Relaxed crystal structures

AgGeSiTe4 (P4/nmm), relaxed in r2SCAN+rVV10:
{"group": "P4/nmm", "origin": 2, "cell": {"a": 5.729, "c": 11.129}, "sites": [["Ag", "2a", 0.75, 0.25, 0], ["Ge", "2c", 0.25, 0.25, 0.2496], ["Si", "2b", 0.75, 0.25, 0.5], ["Te", "2c", 0.25, 0.25, 0.5037], ["Te", "2c", 0.25, 0.25, 0.9952], ["Te", "4f", 0.75, 0.25, 0.2577]]}

AgGeSiTe4 (P2/c), relaxed in r2SCAN+rVV10:
{"group": "P2/c", "cell": {"a": 14.66, "b": 8.486, "c": 7.086, "beta": 89.66}, "sites": [["Ge", "4g", 0.084, 0.1162, 0.2557], ["Te", "4g", 0.1261, 0.1603, 0.6119], ["Te", "4g", 0.1352, 0.632, 0.5746], ["Ag", "4g", 0.3117, 0.1199, 0.6211], ["Si", "4g", 0.309, 0.6344, 0.5952], ["Te", "4g", 0.395, 0.14, 0.969], ["Te", "4g", 0.3731, 0.6087, 0.9272]]}

AgGeSiTe4 (P21/c), relaxed in r2SCAN+rVV10:
{"group": "P2_1/c", "cell": {"a": 14.169, "b": 8.408, "c": 7.167, "beta": 88.46}, "sites": [["Ge", "4e", -0.0217, 0.3613, 0.2974], ["Te", "4e", 0.1038, 0.3492, 0.5886], ["Te", "4e", 0.1257, 0.8935, 0.5683], ["Ag", "4e", 0.2966, 0.3797, 0.5836], ["Si", "4e", 0.3036, 0.8708, 0.5677], ["Te", "4e", 0.3771, 0.3896, 0.928], ["Te", "4e", 0.3766, 0.8644, 0.891]]}

AgGeSiTe4 (P2/c), relaxed in r2SCAN+rVV10:
{"group": "P2/c", "cell": {"a": 14.569, "b": 8.592, "c": 7.088, "beta": 90.1}, "sites": [["Si", "4g", 0.0804, 0.1152, 0.2506], ["Te", "4g", 0.1242, 0.1451, 0.6], ["Te", "4g", 0.1263, 0.6366, 0.5892], ["Ag", "4g", 0.3128, 0.118, 0.6219], ["Ge", "4g", 0.3075, 0.6369, 0.6035], ["Te", "4g", 0.3974, 0.1363, 0.9692], ["Te", "4g", 0.3754, 0.6124, 0.9425]]}

AgGeSiTe4 (P2/c), relaxed in r2SCAN+rVV10:
{"group": "P2/c", "cell": {"a": 15.014, "b": 8.458, "c": 7.082, "beta": 79.08}, "sites": [["Ge", "4g", 0.0832, 0.1132, 0.2274], ["Te", "4g", 0.1264, 0.1629, 0.5634], ["Te", "4g", 0.1368, 0.6351, 0.5299], ["Ag", "4g", 0.3101, 0.125, 0.4598], ["Si", "4g", 0.3103, 0.634, 0.4862], ["Te", "4g", 0.3927, 0.1367, 0.0784], ["Te", "4g", 0.3764, 0.6075, 0.1278]]}

AgGeSiTe4 (P2/c), relaxed in r2SCAN+rVV10:
{"group": "P2/c", "cell": {"a": 14.765, "b": 8.359, "c": 7.118, "beta": 80.9}, "sites": [["Ge", "4g", 0.0841, 0.1076, 0.2291], ["Te", "4g", 0.1331, 0.1616, 0.5576], ["Te", "4g", 0.1299, 0.6307, 0.5347], ["Ag", "4g", 0.4561, 0.1477, 0.4408], ["Si", "4g", 0.303, 0.6352, 0.5045], ["Te", "4g", 0.3524, 0.1108, 0.137], ["Te", "4g", 0.3798, 0.5934, 0.1614]]}

AgGeSiTe4 (P2/c), no spin, relaxed in r2SCAN+rVV10:
{"group": "P2/c", "cell": {"a": 15.014, "b": 8.457, "c": 7.083, "beta": 100.92}, "sites": [["Ag", "4g", 0.1899, 0.1251, 0.4598], ["Ge", "4g", 0.4168, 0.1131, 0.2274], ["Si", "4g", 0.1897, 0.366, 0.9862], ["Te", "4g", 0.1073, 0.1367, 0.0785], ["Te", "4g", 0.1236, 0.3925, 0.6278], ["Te", "4g", 0.3632, 0.3649, 0.0298], ["Te", "4g", 0.3736, 0.1629, 0.5634]]}

AgGeSiTe4 (C2), relaxed in r2SCAN+rVV10:
{"group": "C2", "cell": {"a": 8.429, "b": 11.599, "c": 5.892, "beta": 133.04}, "sites": [["Ag", "2a", 0, 0, 0], ["Ge", "2b", 0, 0.763, 0.5], ["Si", "2a", 0, 0.4967, 0], ["Te", "4c", 0.1886, 0.3627, 0.9062], ["Te", "4c", 0.2496, 0.1313, 0.5408]]}

AgGeSiTe4 (C2), no spin, relaxed in r2SCAN+rVV10:
{"group": "C2", "cell": {"a": 8.607, "b": 11.47, "c": 12.141, "beta": 135.38}, "sites": [["Ge", "2a", 0, 0.7012, 0], ["Ge", "2b", 0, 0.752, 0.5], ["Ag", "4c", 0.0184, -0.0207, 0.257], ["Si", "4c", -0.0305, 0.4806, 0.2354], ["Te", "4c", 0.2848, 0.8328, 0.2663], ["Te", "4c", 0.6996, 0.6186, 0.0072], ["Te", "4c", 0.3148, 0.8619, 0.7964], ["Te", "4c", 0.7682, 0.6128, 0.527]]}

AgGeSiTe4 (Pbcm), relaxed in r2SCAN+rVV10:
{"group": "Pbcm", "cell": {"a": 8.478, "b": 7.053, "c": 29.771}, "sites": [["Ge", "8e", 0.1111, 0.0618, 0.208], ["Te", "8e", 0.1598, 0.413, 0.1833], ["Te", "8e", 0.6365, 0.3887, 0.1808], ["Ag", "8e", 0.121, 0.3812, 0.0929], ["Si", "8e", 0.635, 0.4099, 0.0946], ["Te", "8e", 0.1393, 0.0325, 0.0519], ["Te", "8e", 0.6073, 0.0766, 0.0622]]}

AgGeSiTe4 (C2/c), relaxed in r2SCAN+rVV10:
{"group": "C2/c", "cell": {"a": 29.708, "b": 8.425, "c": 7.109, "beta": 98.56}, "sites": [["Ge", "8f", 0.0418, 0.114, 0.2867], ["Te", "8f", 0.0631, 0.1636, 0.6529], ["Te", "8f", 0.0687, 0.6335, 0.627], ["Ag", "8f", 0.1553, 0.1284, 0.6807], ["Si", "8f", 0.1558, 0.6348, 0.7077], ["Te", "8f", 0.1961, 0.1341, 0.3587], ["Te", "8f", 0.1895, 0.6069, 0.3985]]}

AgGeSiTe4 (C2/m), relaxed in r2SCAN+rVV10:
{"group": "C2/m", "cell": {"a": 30.259, "b": 3.987, "c": 7.278, "beta": 98.53}, "sites": [["Ge", "4i", 0.0403, 0, -0.0142], ["Te", "4i", 0.056, 0.5, 0.7638], ["Te", "4i", 0.0766, 0, 0.3305], ["Ag", "4i", 0.1465, 0.5, 0.8506], ["Si", "4i", 0.1601, 0, 0.3347], ["Te", "4i", 0.1956, 0, 0.0523], ["Te", "4i", 0.192, 0.5, 0.5399]]}

AgGeSiTe4 (P1), relaxed in r2SCAN+rVV10:
{"group": "P1", "cell": {"a": 12.327, "b": 5.919, "c": 7.147, "alpha": 66.04, "beta": 65.63, "gamma": 91.75}, "sites": [["Ag", "1a", 0, 0, 0], ["Ag", "1a", 0.4962, 0.0031, 0.0068], ["Si", "1a", 0.2505, 0.4829, 0.0092], ["Si", "1a", 0.7435, 0.5135, 0.0153], ["Ge", "1a", 0.8862, 0.2701, 0.4684], ["Ge", "1a", 0.3728, 0.2591, 0.4909], ["Te", "1a", 0.0981, 0.0587, 0.2707], ["Te", "1a", 0.2742, 0.6378, 0.281], ["Te", "1a", 0.5734, 0.1057, 0.2844], ["Te", "1a", 0.7748, 0.6467, 0.2859], ["Te", "1a", 0.1892, 0.8303, 0.7435], ["Te", "1a", 0.9302, 0.4208, 0.7555], ["Te", "1a", 0.6869, 0.8547, 0.7429], ["Te", "1a", 0.4454, 0.4288, 0.7302]]}

AgGeSiTe4 (C2/c), relaxed in r2SCAN+rVV10:
{"group": "C2/c", "cell": {"a": 30.178, "b": 8.403, "c": 7.092, "beta": 81.44}, "sites": [["Ge", "8f", 0.0412, 0.1152, 0.2359], ["Te", "8f", 0.0615, 0.1646, 0.5778], ["Te", "8f", 0.069, 0.6332, 0.5413], ["Ag", "8f", 0.1519, 0.1287, 0.4936], ["Si", "8f", 0.1547, 0.6351, 0.5149], ["Te", "8f", 0.1931, 0.1324, 0.1216], ["Te", "8f", 0.1879, 0.6072, 0.1623]]}

AgSi2Te4 (P2/c), no spin, relaxed in r2SCAN+rVV10:
{"group": "P2/c", "cell": {"a": 14.876, "b": 8.505, "c": 7.033, "beta": 78.81}, "sites": [["Si", "4g", 0.0801, 0.1151, 0.2225], ["Te", "4g", 0.1241, 0.1477, 0.5532], ["Te", "4g", 0.131, 0.6349, 0.5453], ["Ag", "4g", 0.3115, 0.121, 0.4583], ["Si", "4g", 0.307, 0.6347, 0.4883], ["Te", "4g", 0.3943, 0.1401, 0.0741], ["Te", "4g", 0.3724, 0.6081, 0.1269]]}

AgSi2Te4 (C2), no spin, relaxed in r2SCAN+rVV10:
{"group": "C2", "cell": {"a": 8.424, "b": 11.271, "c": 5.937, "beta": 133.02}, "sites": [["Ag", "2a", 0, 0, 0], ["Si", "2b", 0, 0.7635, 0.5], ["Si", "2a", 0, 0.4914, 0], ["Te", "4c", 0.197, 0.3548, 0.9183], ["Te", "4c", 0.2618, 0.132, 0.542]]}

AgGeSiTe4 (C2/m), relaxed in r2SCAN+rVV10:
{"group": "C2/m", "cell": {"a": 15.532, "b": 4.024, "c": 14.343, "beta": 106.54}, "sites": [["Ag", "4i", 0.1848, 0, 0.501], ["Ge", "4i", 0.4906, 0, 0.4113], ["Si", "4i", 0.3954, 0, 0.9358], ["Te", "4i", 0.1188, 0, 0.6619], ["Te", "4i", 0.2092, 0, 0.1265], ["Te", "4i", 0.3662, 0, 0.6415], ["Te", "4i", 0.4634, 0, 0.1176]]}

AgGeTe2 (C2/m), relaxed in r2SCAN+rVV10:
{"group": "C2/m", "cell": {"a": 15.597, "b": 4.141, "c": 7.99, "beta": 114.92}, "sites": [["Ag", "4i", 0.1852, 0, 0.4986], ["Ge", "4i", 0.4775, 0, 0.3316], ["Te", "4i", 0.1399, 0, 0.8028], ["Te", "4i", 0.3853, 0, 0.7625]]}
